Relaxed structures from a DFT study of NH2 adsorbed on Si-terminated TiSi(210) (axes b < c < a)

They can include metastable forms and reference structures, such as a clean host or a free molecule. Learned potentials proposed many of the starting structures, and made any amorphous part.

A slab (H2NSi32Ti32), relaxed in rev-vdW-DF2 with the first 36 atoms held:
67
Lattice="10.9641 0 0 -4.5495 8.8918 0 0 0 25" pbc="T T F"
Si -0.157 1.901 6
Si 4.657 3.206 6
Si -2.432 6.347 6
Si 2.382 7.652 6
Ti 2.087 3.151 6.142
Ti 6.984 4.295 6.142
Ti -0.188 7.597 6.142
Ti 4.709 8.741 6.142
Ti 1.447 0.019 6.636
Ti 6.344 1.162 6.636
Ti -0.828 4.465 6.636
Ti 4.069 5.608 6.636
Si 3.774 1.107 6.778
Si 8.588 2.413 6.778
Si 1.499 5.553 6.778
Si 6.313 6.859 6.778
Si 8.401 0.67 8.426
Si 2.251 1.975 8.426
Si 6.126 5.116 8.426
Si -0.024 6.421 8.426
Ti -0.319 1.92 8.568
Ti 4.578 3.064 8.568
Ti -2.594 6.366 8.568
Ti 2.303 7.51 8.568
Ti 7.73 3.234 9.062
Ti 1.663 4.377 9.062
Ti 5.455 7.68 9.062
Ti -0.612 8.823 9.062
Si 6.182 1.181 9.204
Si -0.907 4.322 9.204
Si 3.907 5.627 9.204
Si -3.182 8.768 9.204
Si -0.155 0.744 10.852
Si 3.72 3.885 10.852
Si -2.43 5.19 10.852
Si 1.445 8.331 10.852
Ti 8.229 0.7 11.029
Ti 2.172 1.819 11.037
Ti 5.953 5.133 11.021
Ti -0.1 6.265 11.044
Ti 5.313 2.001 11.507
Ti -0.756 3.139 11.514
Ti 3.06 6.432 11.548
Ti -3.019 7.587 11.508
Si 7.614 3.139 11.627
Si 1.515 4.337 11.63
Si 5.359 7.569 11.629
Si -0.755 8.786 11.625
Ti -0.225 0.623 13.347
Ti 3.563 3.869 13.325
Ti -2.501 5.068 13.357
Ti 1.299 8.36 13.362
Si 3.869 8.399 13.398
Si 1.288 2.705 13.529
Si 6.152 3.933 13.507
Si -0.973 7.158 13.53
Ti 2.93 0.814 13.768
Ti 7.845 1.913 13.774
Ti 0.636 5.236 13.781
Ti 5.558 6.369 13.859
Si 5.219 1.837 14.183
Si -0.955 3.171 14.194
Si -3.214 7.621 14.186
Si 2.89 6.286 14.27
N 4.242 6.362 15.577
H 4.274 7.22 16.14
H 4.246 5.552 16.203

A slab (H2NSi32Ti32), relaxed in rev-vdW-DF2 with the first 36 atoms held:
67
Lattice="10.9641 0 0 -4.5495 8.8918 0 0 0 25" pbc="T T F"
Si -0.157 1.901 6
Si 4.657 3.206 6
Si -2.432 6.347 6
Si 2.382 7.652 6
Ti 2.087 3.151 6.142
Ti 6.984 4.295 6.142
Ti -0.188 7.597 6.142
Ti 4.709 8.741 6.142
Ti 1.447 0.019 6.636
Ti 6.344 1.162 6.636
Ti -0.828 4.465 6.636
Ti 4.069 5.608 6.636
Si 3.774 1.107 6.778
Si 8.588 2.413 6.778
Si 1.499 5.553 6.778
Si 6.313 6.859 6.778
Si 8.401 0.67 8.426
Si 2.251 1.975 8.426
Si 6.126 5.116 8.426
Si -0.024 6.421 8.426
Ti -0.319 1.92 8.568
Ti 4.578 3.064 8.568
Ti -2.594 6.366 8.568
Ti 2.303 7.51 8.568
Ti 7.73 3.234 9.062
Ti 1.663 4.377 9.062
Ti 5.455 7.68 9.062
Ti -0.612 8.823 9.062
Si 6.182 1.181 9.204
Si -0.907 4.322 9.204
Si 3.907 5.627 9.204
Si -3.182 8.768 9.204
Si -0.155 0.744 10.852
Si 3.72 3.885 10.852
Si -2.43 5.19 10.852
Si 1.445 8.331 10.852
Ti 8.24 0.716 11.018
Ti 2.162 1.827 11.049
Ti 5.958 5.125 11.044
Ti -0.102 6.277 11.038
Ti 5.326 1.997 11.514
Ti -0.75 3.147 11.495
Ti 3.045 6.431 11.486
Ti -3.019 7.585 11.499
Si 1.518 4.344 11.621
Si 5.363 7.573 11.597
Si -0.765 8.801 11.62
Si 7.632 3.131 11.684
Ti -2.546 5.15 13.336
Si 3.819 8.272 13.296
Ti 1.283 8.362 13.348
Ti 3.597 3.909 13.356
Ti -0.334 0.661 13.479
Si -0.997 7.199 13.53
Si 1.295 2.748 13.559
Si 6.182 3.916 13.557
Ti 0.693 5.342 13.737
Ti 2.941 0.849 13.765
Ti 5.583 6.35 13.753
Ti 7.983 1.865 13.926
Si -0.911 3.422 14.071
Si 5.255 1.836 14.197
Si 2.988 6.278 14.205
Si -3.245 7.68 14.183
N 9.349 0.986 15.279
H 9.05 0.119 15.739
H 9.814 1.563 15.986

A slab (H2NSi32Ti32), relaxed in rev-vdW-DF2 with the first 36 atoms held:
67
Lattice="10.9641 0 0 -4.5495 8.8918 0 0 0 25" pbc="T T F"
Si -0.157 1.901 6
Si 4.657 3.206 6
Si -2.432 6.347 6
Si 2.382 7.652 6
Ti 2.087 3.151 6.142
Ti 6.984 4.295 6.142
Ti -0.188 7.597 6.142
Ti 4.709 8.741 6.142
Ti 1.447 0.019 6.636
Ti 6.344 1.162 6.636
Ti -0.828 4.465 6.636
Ti 4.069 5.608 6.636
Si 3.774 1.107 6.778
Si 8.588 2.413 6.778
Si 1.499 5.553 6.778
Si 6.313 6.859 6.778
Si 8.401 0.67 8.426
Si 2.251 1.975 8.426
Si 6.126 5.116 8.426
Si -0.024 6.421 8.426
Ti -0.319 1.92 8.568
Ti 4.578 3.064 8.568
Ti -2.594 6.366 8.568
Ti 2.303 7.51 8.568
Ti 7.73 3.234 9.062
Ti 1.663 4.377 9.062
Ti 5.455 7.68 9.062
Ti -0.612 8.823 9.062
Si 6.182 1.181 9.204
Si -0.907 4.322 9.204
Si 3.907 5.627 9.204
Si -3.182 8.768 9.204
Si -0.155 0.744 10.852
Si 3.72 3.885 10.852
Si -2.43 5.19 10.852
Si 1.445 8.331 10.852
Ti 8.232 0.698 11.048
Ti 2.175 1.817 11.04
Ti 5.959 5.146 11.041
Ti -0.103 6.262 11.026
Ti 5.318 1.999 11.515
Ti -0.745 3.14 11.51
Ti -3.027 7.585 11.514
Si 7.624 3.138 11.629
Si 1.517 4.345 11.647
Ti 3.02 6.448 11.551
Si 5.335 7.583 11.64
Si -0.754 8.79 11.616
Ti 3.632 3.864 13.331
Ti -2.459 5.075 13.348
Ti 1.324 8.419 13.297
Ti -0.189 0.628 13.36
Si 1.329 2.719 13.529
Si 6.208 3.921 13.534
Si -0.929 7.162 13.494
Si 3.923 8.372 13.564
Ti 2.971 0.831 13.764
Ti 7.893 1.909 13.774
Ti 5.665 6.362 13.777
Ti 0.716 5.271 13.876
Si 5.262 1.843 14.199
Si -0.914 3.191 14.194
Si 3.115 6.203 14.222
Si -3.158 7.641 14.191
N 1.82 6.135 15.56
H 1.466 7.002 15.98
H 2.083 5.495 16.317

A slab (H2NSi32Ti32), relaxed in rev-vdW-DF2 with the first 36 atoms held:
67
Lattice="10.9641 0 0 -4.5495 8.8918 0 0 0 25" pbc="T T F"
Si -0.157 1.901 6
Si 4.657 3.206 6
Si -2.432 6.347 6
Si 2.382 7.652 6
Ti 2.087 3.151 6.142
Ti 6.984 4.295 6.142
Ti -0.188 7.597 6.142
Ti 4.709 8.741 6.142
Ti 1.447 0.019 6.636
Ti 6.344 1.162 6.636
Ti -0.828 4.465 6.636
Ti 4.069 5.608 6.636
Si 3.774 1.107 6.778
Si 8.588 2.413 6.778
Si 1.499 5.553 6.778
Si 6.313 6.859 6.778
Si 8.401 0.67 8.426
Si 2.251 1.975 8.426
Si 6.126 5.116 8.426
Si -0.024 6.421 8.426
Ti -0.319 1.92 8.568
Ti 4.578 3.064 8.568
Ti -2.594 6.366 8.568
Ti 2.303 7.51 8.568
Ti 7.73 3.234 9.062
Ti 1.663 4.377 9.062
Ti 5.455 7.68 9.062
Ti -0.612 8.823 9.062
Si 6.182 1.181 9.204
Si -0.907 4.322 9.204
Si 3.907 5.627 9.204
Si -3.182 8.768 9.204
Si -0.155 0.744 10.852
Si 3.72 3.885 10.852
Si -2.43 5.19 10.852
Si 1.445 8.331 10.852
Ti 8.228 0.694 11.018
Ti 2.172 1.825 11.034
Ti -0.102 6.272 11.034
Ti 5.962 5.133 11.051
Ti 5.328 2 11.503
Ti -0.738 3.142 11.501
Ti 3.046 6.452 11.504
Ti -3.024 7.587 11.513
Si 1.522 4.354 11.617
Si 5.347 7.586 11.627
Si -0.757 8.793 11.621
Si 7.64 3.12 11.696
Ti 3.595 3.936 13.349
Ti 1.304 8.373 13.346
Ti -0.191 0.637 13.351
Ti -2.488 5.099 13.358
Si 1.317 2.742 13.515
Si 6.18 3.927 13.536
Si -0.97 7.179 13.53
Si 3.902 8.37 13.487
Ti 2.918 0.827 13.755
Ti 0.672 5.289 13.756
Ti 5.59 6.357 13.768
Ti 7.853 1.89 14.092
Si -0.905 3.228 14.15
Si 5.173 1.858 14.153
Si 2.964 6.309 14.185
Si -3.212 7.63 14.194
N 7.886 1.613 15.997
H 7.169 1.141 16.549
H 8.656 1.887 16.609

A slab (H2NSi32Ti32), relaxed in rev-vdW-DF2 with the first 36 atoms held:
67
Lattice="10.9641 0 0 -4.5495 8.8918 0 0 0 25" pbc="T T F"
Si -0.157 1.901 6
Si 4.657 3.206 6
Si -2.432 6.347 6
Si 2.382 7.652 6
Ti 2.087 3.151 6.142
Ti 6.984 4.295 6.142
Ti -0.188 7.597 6.142
Ti 4.709 8.741 6.142
Ti 1.447 0.019 6.636
Ti 6.344 1.162 6.636
Ti -0.828 4.465 6.636
Ti 4.069 5.608 6.636
Si 3.774 1.107 6.778
Si 8.588 2.413 6.778
Si 1.499 5.553 6.778
Si 6.313 6.859 6.778
Si 8.401 0.67 8.426
Si 2.251 1.975 8.426
Si 6.126 5.116 8.426
Si -0.024 6.421 8.426
Ti -0.319 1.92 8.568
Ti 4.578 3.064 8.568
Ti -2.594 6.366 8.568
Ti 2.303 7.51 8.568
Ti 7.73 3.234 9.062
Ti 1.663 4.377 9.062
Ti 5.455 7.68 9.062
Ti -0.612 8.823 9.062
Si 6.182 1.181 9.204
Si -0.907 4.322 9.204
Si 3.907 5.627 9.204
Si -3.182 8.768 9.204
Si -0.155 0.744 10.852
Si 3.72 3.885 10.852
Si -2.43 5.19 10.852
Si 1.445 8.331 10.852
Ti 8.232 0.682 11.031
Ti 2.17 1.825 11.036
Ti 5.946 5.145 11.025
Ti -0.11 6.274 11.03
Ti 5.317 1.988 11.484
Ti -0.733 3.149 11.511
Ti 3.054 6.459 11.487
Ti -3.029 7.586 11.508
Si 7.65 3.109 11.579
Si 1.53 4.363 11.631
Si -0.772 8.795 11.612
Si 5.36 7.57 11.677
Si 6.242 3.858 13.324
Ti -2.47 5.076 13.345
Ti 1.282 8.425 13.326
Ti -0.201 0.654 13.36
Si 1.325 2.757 13.547
Ti 3.632 4.032 13.526
Si -0.991 7.196 13.522
Si 3.91 8.39 13.521
Ti 0.599 5.276 13.741
Ti 2.921 0.83 13.751
Ti 7.864 1.909 13.761
Ti 5.495 6.267 13.905
Si 2.758 6.438 14.071
Si 5.237 1.863 14.168
Si -0.943 3.181 14.187
Si -3.251 7.617 14.189
N 4.692 4.916 15.316
H 5.357 4.29 15.784
H 4.04 5.255 16.029
